Relaxed surfaces of BaSrO2 (Fd-3m)

Miller indices refer to the conventional cell with roughly a = 10.7 Å. A slab's termination, or an adsorbate's site, needn't be the most stable one. Unless it was free, the lattice is the bulk crystal's, which may come from another functional.

A (100) slab (8 Ba, 16 O and 8 Sr atoms), relaxed in r2SCAN:
32
Lattice="7.5696 0 0 0 7.5696 0 0 0 23.94" pbc="T T F"
Ba 0.025 3.785 7.881
Ba 3.76 3.785 7.881
Sr 0.03 0 8.078
Sr 3.755 0 8.078
O 1.892 1.818 8.116
O 5.677 1.82 8.068
O 5.677 5.749 8.068
O 1.892 5.752 8.116
O 0.1 0 10.534
O 3.685 0 10.534
Sr 1.892 1.912 10.607
Ba 5.677 1.912 10.643
O 0.097 3.785 10.567
O 3.688 3.785 10.567
Sr 1.892 5.657 10.607
Ba 5.677 5.657 10.643
Ba 0.02 0 13.297
Ba 3.765 0 13.297
Sr 0.02 3.785 13.333
Sr 3.765 3.785 13.333
O 1.892 1.989 13.373
O 5.677 1.993 13.406
O 1.892 5.58 13.373
O 5.677 5.577 13.406
O 3.86 3.785 15.823
O 7.495 3.785 15.823
O 3.857 0 15.872
O 7.498 0 15.872
Sr 5.677 1.922 15.861
Sr 5.677 5.647 15.861
Ba 1.892 1.917 16.059
Ba 1.892 5.653 16.059
